Relaxed structures from a DFT study of a 5-layer stack of WS2 in AbA BcB CaC AbA CaC stacking; sites lettered from the bottom, anions in capitals

They can include metastable forms, forms that only their symmetry keeps from distorting, and reference structures, such as a clean host or a free molecule. Many lattices were held, and may come from another functional.

A free-standing sheet (10 S and 5 W atoms), relaxed in r2SCAN+rVV10:
15
Lattice="2.7482 -1.5867 0 2.7482 1.5867 0 0 0 43" pbc="T T F"
S 0 0 7.427
W 1.832 0 8.992
S 0 0 10.557
S 1.832 0 13.687
W 3.664 0 15.251
S 1.832 0 16.816
S 3.664 0 19.935
W 0 0 21.5
S 3.664 0 23.065
S 0 0 26.184
W 1.832 0 27.749
S 0 0 29.314
S 3.664 0 32.443
W 0 0 34.008
S 3.664 0 35.573

A free-standing sheet (10 S and 5 W atoms), relaxed in rev-vdW-DF2:
15
Lattice="2.7455 -1.5851 0 2.7455 1.5851 0 0 0 43" pbc="T T F"
S 0 0 7.503
W 1.83 0 9.081
S 0 0 10.661
S 1.83 0 13.712
W 3.661 0 15.291
S 1.83 0 16.871
S 3.661 0 19.921
W 0 0 21.5
S 3.661 0 23.08
S 0 0 26.13
W 1.83 0 27.709
S 0 0 29.288
S 3.661 0 32.339
W 0 0 33.918
S 3.661 0 35.497

A free-standing sheet (10 S and 5 W atoms), relaxed in optB86b-vdW:
15
Lattice="2.7439 -1.5842 0 2.7439 1.5842 0 0 0 43" pbc="T T F"
S 0 0 7.469
W 1.829 0 9.048
S 0 0 10.628
S 1.829 0 13.695
W 3.659 0 15.274
S 1.829 0 16.855
S 3.659 0 19.92
W 0 0 21.5
S 3.659 0 23.08
S 0 0 26.145
W 1.829 0 27.725
S 0 0 29.305
S 3.659 0 32.372
W 0 0 33.952
S 3.659 0 35.531

A free-standing sheet (10 S and 5 W atoms), relaxed in LDA:
15
Lattice="2.7114 -1.5654 0 2.7114 1.5654 0 0 0 43" pbc="T T F"
S 0 0 7.792
W 1.808 0 9.357
S 0 0 10.923
S 1.808 0 13.86
W 3.615 0 15.425
S 1.808 0 16.992
S 3.615 0 19.934
W 0 0 21.499
S 3.615 0 23.066
S 0 0 26.009
W 1.808 0 27.575
S 0 0 29.14
S 3.615 0 32.077
W 0 0 33.643
S 3.615 0 35.208
